Relaxed structures: β-In0.5Ga1.5O3/β-Al0.25In0.25Ga1.5O3 on β-In0.5Ga1.5O3(010)

Each layer is strained to the substrate's lattice, and an alloy is one ordered cell. In a superlattice, the layers' middles were held while the interfaces relaxed.

A superlattice of the two layers (Al4Ga41In11O84), relaxed in r2SCAN:
140
Lattice="5.914 0 0 -2.8037 12.3026 0 0 0 21.6062" pbc="T T T"
In 0.071 8.138 0.016
O 0.327 10.307 0.029
O 2.908 10.366 0.036
Ga 1.35 1.821 1.507
O 1.542 3.907 1.511
O 4.453 4.113 1.497
Ga 0.08 5.062 1.517
Al 1.696 10.411 1.532
O -1.3 12.192 1.523
O 1.573 12.275 1.505
Ga 3.078 7.39 1.551
O 1.533 8.442 1.604
O -1.224 8.248 1.658
Ga 4.405 0.985 3.042
O 0.136 1.854 3.035
O 2.795 1.977 3.049
In 3.064 4.186 3.039
O 0.192 6.174 3.005
O 0.297 10.212 3.042
O 2.851 10.358 3.046
Ga -1.37 11.126 3.03
O 3.004 6.353 3.063
Ga 0.087 8.184 3.073
Ga 1.347 1.811 4.553
O 1.538 3.947 4.553
O 4.487 4.167 4.553
Ga 0.1 5.15 4.553
Ga 3.101 7.434 4.553
O -1.146 8.241 4.553
O 1.493 8.42 4.553
Al 1.67 10.36 4.553
O -1.313 12.158 4.553
O 1.548 12.229 4.553
Ga 4.396 0.973 6.071
O 0.132 1.835 6.071
O 2.792 1.981 6.071
In 3.067 4.214 6.071
O 0.209 6.204 6.071
O 3.036 6.396 6.071
Ga 0.081 8.182 6.071
O 0.291 10.195 6.071
O 2.85 10.318 6.071
Ga -1.378 11.114 6.071
Ga 1.348 1.811 7.592
O 1.538 3.948 7.592
O 4.487 4.172 7.595
Ga 0.101 5.153 7.601
Ga 3.1 7.417 7.597
O -1.148 8.225 7.574
O 1.496 8.421 7.595
Al 1.675 10.379 7.596
O -1.311 12.164 7.588
O 1.549 12.244 7.597
Ga 4.407 0.99 9.118
O 0.141 1.853 9.121
O 2.796 1.98 9.107
In 3.065 4.186 9.116
O 3.004 6.354 9.1
Ga 0.083 8.192 9.073
O 0.292 10.217 9.107
O 2.849 10.374 9.11
Ga -1.37 11.142 9.123
O 0.194 6.176 9.15
O -1.22 8.245 10.5
O 1.542 3.91 10.649
Ga 0.078 5.069 10.644
Ga 3.076 7.395 10.614
O 1.533 8.452 10.56
Al 1.697 10.417 10.634
O -1.301 12.197 10.641
Ga 1.35 1.827 10.658
O 4.45 4.122 10.665
O 1.572 12.28 10.66
O 0.322 10.312 12.142
O 2.904 10.378 12.139
Ga 4.411 1.02 12.193
O 0.154 1.863 12.204
O 2.791 1.982 12.189
In 3.04 4.192 12.2
O 0.177 6.004 12.236
O 3.002 6.384 12.177
In 0.07 8.143 12.155
Ga -1.341 11.205 12.193
O -1.293 8.258 13.746
O 4.393 0.061 13.77
Ga 1.35 1.829 13.76
O 1.548 3.877 13.761
O 4.408 4.078 13.766
Ga 0.056 4.982 13.771
Ga 3.063 7.336 13.766
O 1.558 8.427 13.755
Ga 1.762 10.446 13.753
O -1.3 12.204 13.751
Ga 4.426 1.058 15.331
O 0.17 1.889 15.331
O 2.791 1.982 15.331
In 3.037 4.163 15.331
O 0.146 5.973 15.331
O 2.964 6.329 15.331
In 0.073 8.139 15.331
O 0.319 10.321 15.331
O 2.94 10.414 15.331
Ga -1.315 11.244 15.331
O 4.4 0.079 16.9
Ga 1.353 1.84 16.9
O 1.546 3.881 16.9
O 4.409 4.072 16.9
Ga 0.053 4.985 16.9
Ga 3.057 7.318 16.9
O -1.298 8.231 16.9
O 1.564 8.422 16.9
Ga 1.757 10.463 16.9
O -1.29 12.223 16.9
Ga 4.425 1.052 18.465
O 0.169 1.884 18.464
O 2.789 1.974 18.468
In 3.034 4.163 18.46
O 0.152 5.982 18.453
O 2.975 6.334 18.471
In 0.071 8.143 18.47
O 0.324 10.317 18.458
O 2.944 10.399 18.464
Ga -1.313 11.229 18.457
O 4.395 0.051 20.018
Ga 1.356 1.821 20.023
O 1.548 3.875 20.021
O 4.414 4.07 20.014
Ga 0.058 4.979 20.006
Ga 3.064 7.34 20.026
O -1.299 8.274 20.045
O 1.559 8.424 20.034
Ga 1.766 10.441 20.037
O -1.299 12.195 20.031
O 0.177 6.002 21.537
Ga 4.413 1.02 21.586
O 0.155 1.862 21.571
O 2.792 1.977 21.586
In 3.042 4.186 21.573
O 3.005 6.375 21.602
Ga -1.339 11.194 21.584
